Relaxed surfaces of Mg3Sr2Se5 (P2/m)

Miller indices refer to the conventional cell with roughly a = 7.5 Å, b = 4.3 Å, c = 18.1 Å, beta = 97.5°. A slab's termination, or an adsorbate's site, needn't be the most stable one. Unless it was free, the lattice is the bulk crystal's, which may come from another functional.

A (001) slab (6 Mg, 10 Se and 4 Sr atoms), relaxed in r2SCAN+rVV10:
20
Lattice="4.269 0 0 0 7.532 0 0 0 30.8632" pbc="T T F"
Se 0 1.505 8.214
Se 2.135 5.367 8.429
Mg 0 3.922 8.721
Mg 2.135 0.488 9.07
Mg 2.135 5.333 10.918
Se 0 4.044 11.724
Se 2.135 0.168 11.789
Sr 2.135 2.661 13.543
Sr 0 6.531 13.641
Se 0 1.454 15.432
Se 2.135 5.22 15.432
Sr 0 3.91 17.222
Sr 2.135 0.247 17.32
Se 2.135 2.74 19.074
Se 0 6.396 19.139
Mg 2.135 5.107 19.945
Mg 2.135 2.421 21.794
Mg 0 6.519 22.142
Se 2.135 5.074 22.434
Se 0 1.403 22.649
